Relaxed structures from a DFT study of Si on Zr's site next to interstitial H in ZrO2 (P21/c)

They can include metastable forms, forms that only their symmetry keeps from distorting, and reference structures, such as a clean host or a free molecule. Many lattices were held, and may come from another functional. Learned potentials proposed many of the starting structures, and made any amorphous part.

A supercell with the defect (1 H, 48 O, 1 Si and 23 Zr atoms, charge +1), relaxed in r2SCAN:
73
Lattice="-6.0151 5.2249 5.2704 -6.0151 -5.2249 5.2704 3.43 0 10.5114" pbc="T T T"
O -3.226 1.186 3.495
Zr -1.702 -0.21 3.826
Zr -4.679 -2.86 4.159
Zr -4.685 2.503 4.256
O -2.979 -1.661 4.47
O -1.054 1.276 5.15
O -0.613 -1.272 5.383
O -5.783 -1.242 5.419
O -5.808 3.975 5.402
O -3.905 -3.508 6.077
O -3.903 1.725 6.069
Zr -2.206 -2.376 6.377
Zr -2.18 2.855 6.388
Zr -5.109 0.24 6.788
Zr 0.081 0.206 6.791
O -3.4 -0.878 7.096
O -1.5 1.331 7.721
O -6.695 1.356 7.739
O -6.675 -3.873 7.774
O -1.067 -1.354 8.008
O -6.199 -1.328 8.028
O -6.37 3.894 7.976
O -4.355 -4.322 8.697
O -9.483 0.918 8.679
O -4.371 0.903 8.676
O 0.812 0.902 8.702
Zr -7.775 -0.198 9.01
Zr -2.63 -0.173 8.992
Zr 2.506 -0.223 8.97
Zr -5.504 -2.804 9.439
Zr -5.546 2.392 9.414
O -3.779 -1.701 9.757
O -9.026 -1.587 9.838
O -3.878 3.548 9.765
O -2.065 1.392 10.217
O -7.105 1.294 10.396
O -1.455 -1.332 10.627
O -6.633 -1.268 10.65
H -0.709 -1.084 11.223
O -4.751 -3.516 11.333
O -4.743 1.68 11.289
O 0.275 1.777 11.405
Zr -3.015 2.766 11.577
Zr -3.055 -2.411 11.673
Zr -5.959 0.22 12.039
Zr -11.124 0.247 12.068
O -9.46 -0.934 12.425
O -4.288 -0.925 12.377
O 0.506 -0.648 12.352
O -4.264 4.268 12.382
Si -0.337 0.762 12.516
O -1.936 1.163 12.869
O -2.396 -3.993 13.008
O -7.538 1.321 13.021
O -7.083 -1.343 13.287
O -1.948 3.802 13.274
O -2.059 -1.519 13.35
O -5.128 0.94 13.9
Zr -3.481 -0.301 14.244
Zr -8.663 -0.223 14.282
Zr -6.407 2.349 14.622
Zr -6.447 -2.845 14.664
O -4.712 -1.706 15.046
O -4.736 3.537 15.037
O -2.847 1.332 15.603
O -2.834 -3.936 15.663
O -7.959 1.266 15.651
O -7.516 -1.265 15.909
O -5.657 1.731 16.586
Zr -3.879 -2.354 16.911
Zr -3.98 2.828 16.853
Zr -6.84 0.199 17.306
O -5.124 -0.911 17.656

A supercell with the defect (1 H, 48 O, 1 Si and 23 Zr atoms, charge +1), relaxed in HSE06:
73
Lattice="-6.0151 5.2249 5.2704 -6.0151 -5.2249 5.2704 3.43 0 10.5114" pbc="T T T"
O -3.203 1.223 3.481
Zr -1.716 -0.213 3.819
Zr -4.678 -2.865 4.161
Zr -4.677 2.51 4.253
O -2.995 -1.643 4.491
O -1.04 1.271 5.138
O -0.628 -1.274 5.383
O -5.8 -1.24 5.434
O -5.809 3.971 5.402
O -3.893 1.708 6.048
O -3.891 -3.529 6.056
Zr -2.209 -2.374 6.374
Zr -2.187 2.858 6.39
Zr -5.1 0.24 6.794
Zr 0.085 0.207 6.786
O -3.411 -0.899 7.119
O -6.678 1.347 7.735
O -1.488 1.331 7.71
O -6.657 -3.874 7.764
O -1.078 -1.353 8.013
O -6.212 -1.328 8.041
O -6.392 3.886 7.974
O -4.34 -4.303 8.676
O -9.471 0.94 8.658
O -4.356 0.922 8.658
O 0.822 0.918 8.68
Zr -7.78 -0.198 9.012
Zr -2.633 -0.175 8.99
Zr 2.502 -0.226 8.964
Zr -5.5 -2.809 9.439
Zr -5.542 2.39 9.415
O -3.792 -1.682 9.78
O -3.889 3.566 9.783
O -9.038 -1.566 9.859
O -2.057 1.397 10.202
O -7.092 1.294 10.388
O -1.463 -1.346 10.634
O -6.646 -1.271 10.66
H -0.727 -1.089 11.23
O -4.738 -3.537 11.311
O -4.73 1.661 11.267
O 0.288 1.772 11.387
Zr -3.018 2.773 11.568
Zr -3.065 -2.412 11.675
Zr -5.953 0.222 12.038
Zr -11.119 0.248 12.067
O -9.473 -0.953 12.446
O -4.306 -0.946 12.399
O 0.492 -0.638 12.375
O -4.277 4.253 12.397
Si -0.327 0.78 12.514
O -1.918 1.178 12.867
O -2.384 -4 12.999
O -7.523 1.322 13.013
O -7.098 -1.343 13.293
O -1.961 3.804 13.278
O -2.091 -1.532 13.369
O -5.119 0.952 13.882
Zr -3.497 -0.313 14.253
Zr -8.666 -0.222 14.281
Zr -6.4 2.349 14.621
Zr -6.446 -2.846 14.66
O -4.725 -1.692 15.066
O -4.739 3.549 15.052
O -7.943 1.264 15.642
O -2.834 1.335 15.6
O -2.821 -3.938 15.656
O -7.526 -1.265 15.913
O -5.638 1.713 16.563
Zr -3.961 2.807 16.834
Zr -3.884 -2.349 16.918
Zr -6.833 0.203 17.304
O -5.134 -0.926 17.678

A supercell with the defect (1 H, 48 O, 1 Si and 23 Zr atoms, charge +1), relaxed in PBEsol:
73
Lattice="-6.0151 5.2249 5.2704 -6.0151 -5.2249 5.2704 3.43 0 10.5114" pbc="T T T"
O -3.226 1.174 3.508
Zr -1.697 -0.219 3.827
Zr -4.682 -2.865 4.159
Zr -4.69 2.497 4.252
O -2.979 -1.664 4.472
O -1.05 1.273 5.152
O -0.613 -1.272 5.383
O -5.787 -1.239 5.421
O -5.808 3.977 5.398
O -3.904 -3.505 6.073
O -3.904 1.73 6.069
Zr -2.205 -2.368 6.375
Zr -7.306 -2.348 6.402
Zr -2.18 2.862 6.386
Zr -5.111 0.248 6.79
Zr 0.079 0.214 6.792
O -3.403 -0.878 7.099
O -1.5 1.334 7.721
O -6.692 1.355 7.742
O -6.674 -3.872 7.777
O -1.07 -1.354 8.007
O -6.2 -1.329 8.03
O -6.371 3.89 7.971
O -4.351 -4.319 8.692
O -9.481 0.92 8.676
O -4.366 0.904 8.675
O 0.813 0.904 8.698
Zr -7.775 -0.205 9.009
Zr -2.628 -0.18 8.991
Zr 2.507 -0.226 8.968
Zr -5.506 -2.811 9.44
Zr -5.55 2.383 9.413
O -3.783 -1.699 9.762
O -9.027 -1.594 9.833
O -3.88 3.547 9.761
O -2.064 1.388 10.22
O -7.104 1.292 10.396
O -1.453 -1.34 10.629
O -6.636 -1.267 10.65
H -0.691 -1.093 11.24
O -4.748 -3.517 11.329
O -4.742 1.681 11.284
O 0.282 1.785 11.399
Zr -3.017 2.778 11.572
Zr -3.055 -2.404 11.673
Zr -5.963 0.228 12.038
Zr -11.125 0.255 12.067
O 0.507 -0.661 12.344
O -9.46 -0.928 12.42
O -4.296 -0.928 12.382
O -4.266 4.272 12.38
Si -0.341 0.76 12.514
O -1.944 1.186 12.878
O -2.393 -3.986 13.009
O -7.538 1.324 13.019
O -7.088 -1.343 13.286
O -1.951 3.81 13.272
O -2.064 -1.513 13.353
O -5.132 0.937 13.897
Zr -3.493 -0.31 14.249
Zr -8.661 -0.228 14.278
Zr -6.411 2.344 14.623
Zr -6.455 -2.851 14.663
O -4.734 3.533 15.031
O -4.717 -1.708 15.05
O -2.847 1.332 15.609
O -2.831 -3.937 15.664
O -7.957 1.262 15.651
O -7.519 -1.264 15.906
O -5.651 1.728 16.579
Zr -3.97 2.825 16.844
Zr -6.842 0.207 17.305
O -5.125 -0.908 17.657

A supercell with the defect (1 H, 48 O, 1 Si and 23 Zr atoms, charge +1), relaxed in RPBE:
73
Lattice="-6.0151 5.2249 5.2704 -6.0151 -5.2249 5.2704 3.43 0 10.5114" pbc="T T T"
O -3.267 1.124 3.537
Zr -1.689 -0.217 3.83
Zr -4.681 -2.857 4.159
Zr -4.695 2.5 4.259
O -2.959 -1.687 4.447
O -1.064 1.276 5.158
O -0.594 -1.27 5.381
O -5.771 -1.239 5.41
O -5.802 3.982 5.4
O -3.925 -3.478 6.106
O -3.926 1.76 6.106
Zr -2.203 -2.371 6.376
Zr -2.178 2.859 6.387
Zr -5.115 0.245 6.788
Zr 0.084 0.213 6.791
O -3.383 -0.847 7.066
O -1.511 1.335 7.726
O -6.71 1.36 7.743
O -6.697 -3.872 7.782
O -1.055 -1.357 8.001
O -6.186 -1.333 8.021
O -6.352 3.892 7.971
O -4.378 -4.352 8.726
O -9.499 0.894 8.707
O -4.39 0.872 8.706
O 0.799 0.883 8.724
Zr -7.77 -0.201 9.008
Zr -2.624 -0.174 8.988
Zr 2.509 -0.223 8.972
Zr -5.504 -2.805 9.44
Zr -5.55 2.387 9.412
O -3.76 -1.727 9.729
O -3.862 3.522 9.736
O -9.009 -1.62 9.808
O -2.066 1.378 10.231
O -7.117 1.292 10.402
O -6.62 -1.262 10.645
O -1.443 -1.318 10.622
H -0.686 -1.072 11.216
O -4.754 1.701 11.313
O -4.762 -3.489 11.358
O 0.265 1.789 11.429
Zr -3.011 2.766 11.579
Zr -3.045 -2.401 11.671
Zr -5.963 0.225 12.041
Zr -11.129 0.253 12.07
O 0.523 -0.662 12.325
O -9.441 -0.902 12.395
O -4.27 -0.903 12.355
O -4.248 4.289 12.358
Si -0.354 0.74 12.523
O -1.967 1.166 12.874
O -2.406 -3.979 13.015
O -7.554 1.323 13.026
O -2.025 -1.498 13.337
O -7.07 -1.345 13.283
O -1.938 3.804 13.272
O -5.141 0.923 13.921
Zr -3.475 -0.3 14.241
Zr -8.661 -0.226 14.281
Zr -6.414 2.346 14.622
Zr -6.451 -2.85 14.667
O -4.702 -1.722 15.026
O -4.724 3.518 15.014
O -2.86 1.328 15.607
O -2.846 -3.936 15.667
O -7.972 1.264 15.657
O -7.506 -1.263 15.905
O -5.673 1.749 16.609
Zr -3.879 -2.352 16.908
Zr -3.988 2.837 16.856
Zr -6.846 0.201 17.31
O -5.112 -0.889 17.632
